Relaxed structures from a DFT study of these cases:
- cleavage on the (110) plane of InAs (F-43m)
- the (110) surface of InAs (F-43m); cut between atomic planes 2.16 Å apart, with In and As outermost on both sides

They can include metastable forms, forms that only their symmetry keeps from distorting, and reference structures, such as a clean host or a free molecule. Many lattices were held, and may come from another functional. Learned potentials proposed many of the starting structures, and made any amorphous part.

A slab (9 As and 9 In atoms), relaxed in r2SCAN with the first 6 atoms held:
18
Lattice="4.3204 0 0 0 6.11 0 0 0 29.8" pbc="T T F"
In 0 0 12.731
As 2.16 1.528 12.731
In 2.16 3.055 14.891
As 0 4.583 14.891
In 0 0 17.051
As 2.16 1.528 17.051
As 0.015 4.769 6.004
In 2.175 3.492 6.736
In 0.007 6.096 8.312
As 2.168 1.515 8.441
As 0.002 4.611 10.543
In 2.162 3.076 10.6
In 2.16 3.078 19.183
As 0 4.619 19.243
As 2.164 1.53 21.348
In 0.003 6.106 21.472
In 2.169 3.51 23.056
As 0.009 4.793 23.789

The crystal (InAs), relaxed in PBEsol with the lattice free:
{"group": "F-43m", "cell": {"a": 6.086}, "sites": [["As", "4c", 0.25, 0.25, 0.25], ["In", "4a", 0, 0, 0]]}
